Relaxed surfaces of CdO2Tl2 (R-3m)

Miller indices refer to the conventional cell with roughly a = 3.4 Å, c = 26.3 Å. A slab's termination, or an adsorbate's site, needn't be the most stable one. Unless it was free, the lattice is the bulk crystal's, which may come from another functional.

A (0001) slab (2 Cd, 4 O and 4 Tl atoms), relaxed in r2SCAN:
10
Lattice="3.4336 0 0 -1.7168 2.9736 0 0 0 30.0713" pbc="T T F"
Tl 0 0 7.201
O 0 1.982 8.769
Cd 1.717 0.991 10.063
O 0 0 11.354
Tl 0 1.982 12.925
Tl 0 1.982 17.146
O 1.717 0.991 18.717
Cd 0 0 20.008
O 0 1.982 21.302
Tl 1.717 0.991 22.87
